Relaxed structures from a DFT study of gaseous YCl2Br; name: bromodichloroyttrium

They can include metastable forms and fragments. An ion may have rearranged or come apart. Learned potentials proposed many of the starting structures.

The neutral form of YCl2Br (1 Br, 2 Cl and 1 Y atoms, singlet), relaxed in ωB97X-D3(BJ):
4
pbc="F F F"
Y 0.008 -0.025 -0.015
Cl -1.597 -1.065 -1.513
Cl 2.339 -0.695 -0.132
Br -0.751 1.785 1.66

The cation of YCl2Br (1 Br, 2 Cl and 1 Y atoms, charge +1, doublet), relaxed in ωB97X-D3(BJ):
4
pbc="F F F"
Y 0.675 0.42 -0.472
Cl -1.582 -0.337 -1.099
Cl 2.149 -1.221 0.331
Br -1.242 1.138 1.241

The anion of YCl2Br (1 Br, 2 Cl and 1 Y atoms, charge -1, doublet), relaxed in ωB97X-D3(BJ):
4
pbc="F F F"
Y -0.06 -0.307 0.251
Cl -1.567 -0.992 -1.629
Cl 2.39 -0.603 -0.182
Br -0.762 1.903 1.56

The neutral form of YClBr (1 Br, 1 Cl and 1 Y atoms, doublet), relaxed in ωB97X-D3(BJ):
3
pbc="F F F"
Y -0.459 0.375 -0.38
Cl -1.063 -1.966 -0.317
Br 1.522 1.591 0.696

The cation of YClBr (1 Br, 1 Cl and 1 Y atoms, charge +1, singlet), relaxed in ωB97X-D3(BJ):
3
pbc="F F F"
Y -0.588 0.436 -0.469
Cl -0.821 -1.865 -0.138
Br 1.409 1.429 0.608

The anion of YClBr (1 Br, 1 Cl and 1 Y atoms, charge -1, singlet), relaxed in ωB97X-D3(BJ):
3
pbc="F F F"
Y -0.145 0.081 -0.102
Cl -1.466 -1.984 -0.571
Br 1.611 1.903 0.673
